Relaxed structures from a DFT study of the reaction O-H* + SiMe3(NMe2) + H2O → O-SiMe3* + HNMe2 + H2O (first ligand exchange) on α-cristobalite SiO2(101) with 4.9 single silanols per nm²

They can include metastable forms and reference structures, such as a clean host or a free molecule. Learned potentials proposed many of the starting structures, and made any amorphous part.

A slab (C3H24O64Si33), relaxed in r2SCAN+rVV10 with the first 40 atoms held:
124
Lattice="12.8567 0 0 -2.0524 12.6918 0 0 0 27.5" pbc="T T F"
H 7.08 2.814 6
H 3.353 5.987 6
H -0.375 9.16 6
H 8.755 12.333 6
H 1.73 0.184 6.474
H 10.859 3.357 6.474
H 7.132 6.53 6.474
H 3.405 9.703 6.474
O 5.86 1.102 7.332
O 2.133 4.275 7.332
O 11.262 7.448 7.332
O 7.535 10.621 7.332
Si 6.589 2.542 7.355
Si 2.862 5.715 7.355
Si -0.866 8.888 7.355
Si 8.264 12.061 7.355
Si 2.254 0.294 7.843
O 9.266 0.518 7.774
Si 11.383 3.467 7.843
O 5.539 3.691 7.774
Si 7.656 6.64 7.843
O 1.812 6.864 7.774
Si 3.929 9.813 7.843
O 10.942 10.037 7.774
O 0 2.816 7.898
O 9.129 5.989 7.898
O 5.402 9.162 7.898
O 1.675 12.335 7.898
Si 5.232 0.017 8.345
O 2.383 1.84 8.29
Si 1.505 3.19 8.345
O 11.512 5.013 8.29
Si 10.634 6.363 8.345
O 7.785 8.186 8.29
Si 6.907 9.536 8.345
O 4.058 11.358 8.29
O 7.806 2.577 8.414
O 4.078 5.75 8.414
O 0.351 8.923 8.414
O 9.48 12.096 8.414
Si 10.774 11.237 8.848
Si 9.108 1.719 8.853
O 10.408 2.677 8.864
Si 5.378 4.894 8.853
O 6.681 5.848 8.863
Si 1.65 8.065 8.853
O 2.952 9.02 8.864
O -0.775 12.188 8.866
O 5.255 0.63 9.84
O 1.526 3.821 9.83
O 10.667 7.009 9.821
O 6.93 10.182 9.821
O 10.525 10.654 10.332
O 8.935 1.15 10.354
O 5.193 4.333 10.358
O 1.459 7.488 10.351
O 9.223 5.327 11.218
O 5.475 8.519 11.231
Si 4.609 0.4 11.3
O 0.108 2.135 11.261
Si 0.871 3.563 11.278
Si 9.996 6.749 11.258
Si 6.265 9.934 11.264
O 1.735 11.697 11.291
O 3.618 1.634 11.631
O -0.155 4.763 11.625
O 8.964 7.94 11.598
O 5.252 11.139 11.613
Si 9.415 1.358 11.889
Si 5.683 4.549 11.887
Si 1.936 7.698 11.884
Si 11.049 10.824 11.851
O -0.342 10.17 11.987
O 10.884 0.74 12.138
O 7.153 3.931 12.123
O 3.411 7.091 12.124
O 9.536 2.925 12.266
O 5.799 6.114 12.272
O 2.042 9.259 12.278
O -1.659 12.382 12.252
O 5.768 0.401 12.429
Si 12.439 1.081 12.384
O 2.033 3.594 12.404
Si 8.701 4.3 12.365
O 11.154 6.766 12.388
Si 4.952 7.485 12.37
O 7.43 9.937 12.386
Si 1.168 10.619 12.36
Si 8.739 9.062 12.746
O 8.353 0.595 12.832
Si 3.375 2.766 12.763
O 4.636 3.772 12.845
Si -0.382 5.906 12.75
O 0.892 6.9 12.832
O 10.022 10.045 12.832
Si 5.059 12.252 12.781
O 8.919 5.002 13.822
O 5.144 8.189 13.83
O 1.265 11.274 13.821
O -0.179 1.73 13.86
H 0.733 1.705 14.179
O 3.037 2.083 14.203
H 9.812 4.935 14.184
O -0.732 5.221 14.187
H 6.045 8.184 14.182
O 8.396 8.337 14.163
H 4.855 10.578 14.237
O 4.901 11.54 14.226
H 8.724 7.439 14.29
H -0.282 4.402 14.414
H 3.635 1.4 14.524
H 1.307 8.395 15.134
H -1.258 10.054 15.185
H 2.889 9.14 15.352
Si 1.079 10.843 15.418
H -1.212 11.773 15.569
C 1.848 9.17 15.683
C -0.744 10.809 15.785
H 2.957 12.329 16.012
H 3.455 0.412 16.408
C 1.952 12.158 16.406
H 1.827 8.898 16.741
H -0.933 10.579 16.836
H 2.055 11.856 17.451

A slab (C3H24O64Si33), relaxed in r2SCAN+rVV10 with the first 40 atoms held:
124
Lattice="12.8567 0 0 -2.0524 12.6918 0 0 0 27.5" pbc="T T F"
H 7.08 2.814 6
H 3.353 5.987 6
H -0.375 9.16 6
H 8.755 12.333 6
H 1.73 0.184 6.474
H 10.859 3.357 6.474
H 7.132 6.53 6.474
H 3.405 9.703 6.474
O 5.86 1.102 7.332
O 2.133 4.275 7.332
O 11.262 7.448 7.332
O 7.535 10.621 7.332
Si 6.589 2.542 7.355
Si 2.862 5.715 7.355
Si -0.866 8.888 7.355
Si 8.264 12.061 7.355
Si 2.254 0.295 7.843
O 9.267 0.518 7.773
Si 11.383 3.467 7.843
O 5.539 3.691 7.773
Si 7.656 6.64 7.843
O 1.812 6.864 7.773
Si 3.929 9.813 7.843
O 10.941 10.037 7.773
O 0 2.816 7.898
O 9.129 5.989 7.898
O 5.402 9.162 7.898
O 1.675 12.335 7.898
Si 5.232 0.017 8.345
O 2.383 1.84 8.29
Si 1.505 3.19 8.345
O 11.512 5.013 8.29
Si 10.634 6.363 8.345
O 7.785 8.186 8.29
Si 6.907 9.536 8.345
O 4.058 11.358 8.29
O 7.806 2.577 8.414
O 4.078 5.75 8.414
O 0.351 8.923 8.414
O 9.481 12.096 8.414
Si 10.774 11.238 8.848
Si 9.107 1.72 8.852
O 10.408 2.676 8.863
Si 5.379 4.894 8.852
O 6.681 5.848 8.863
Si 1.649 8.065 8.853
O 2.953 9.02 8.865
O -0.773 12.186 8.867
O 5.252 0.613 9.847
O 1.534 3.823 9.828
O 10.673 7.012 9.819
O 6.927 10.179 9.823
O 10.517 10.665 10.335
O 8.93 1.153 10.353
O 5.199 4.33 10.356
O 1.451 7.493 10.352
O 0.14 2.104 11.236
O 9.231 5.322 11.208
O 5.484 8.514 11.241
Si 4.623 0.38 11.314
Si 0.882 3.543 11.272
Si 10.007 6.742 11.256
Si 6.273 9.93 11.272
O 1.765 11.668 11.336
O 3.622 1.608 11.638
O -0.167 4.721 11.62
O 8.977 7.933 11.601
O 5.262 11.135 11.629
Si 9.423 1.362 11.882
Si 5.689 4.542 11.886
Si 1.933 7.672 11.887
Si 11.049 10.82 11.852
O -0.341 10.164 11.966
O 10.894 0.74 12.111
O 7.162 3.929 12.121
O 3.415 7.075 12.098
O 9.548 2.927 12.265
O 5.802 6.106 12.274
O 2.023 9.224 12.323
O -1.658 12.371 12.284
O 5.786 0.399 12.437
Si 12.445 1.078 12.371
O 2.044 3.582 12.398
Si 8.709 4.301 12.36
O 11.17 6.75 12.381
Si 4.95 7.474 12.369
O 7.446 9.93 12.386
Si 1.161 10.593 12.387
Si -0.382 5.867 12.747
O 8.372 0.6 12.834
Si 3.383 2.75 12.76
O 4.643 3.758 12.838
O 0.907 6.839 12.825
Si 8.749 9.05 12.753
O 10.033 10.035 12.84
Si 5.081 12.255 12.794
O -0.194 1.767 13.834
O 8.929 5.014 13.812
O 5.11 8.169 13.836
O 1.219 11.232 13.861
H 0.695 1.689 14.205
O 3.058 2.065 14.203
H 9.828 4.963 14.165
O -0.744 5.17 14.175
H 6.007 8.201 14.193
O 8.411 8.321 14.167
H -0.376 4.295 14.344
H 8.7 7.406 14.268
H 4.733 10.631 14.282
O 4.96 11.566 14.25
H 3.607 1.317 14.456
H -0.92 9.084 14.648
H 0.641 8.332 14.998
C -0.063 9.1 15.325
H -1.369 12.078 15.293
Si 0.73 10.782 15.394
H 1.971 0.366 16.011
C -0.506 12.052 15.964
H 2.927 9.963 16.158
H -0.423 8.815 16.317
H 2.805 11.704 16.39
C 2.251 10.766 16.46
H -0.876 11.808 16.962
H 1.995 10.604 17.51
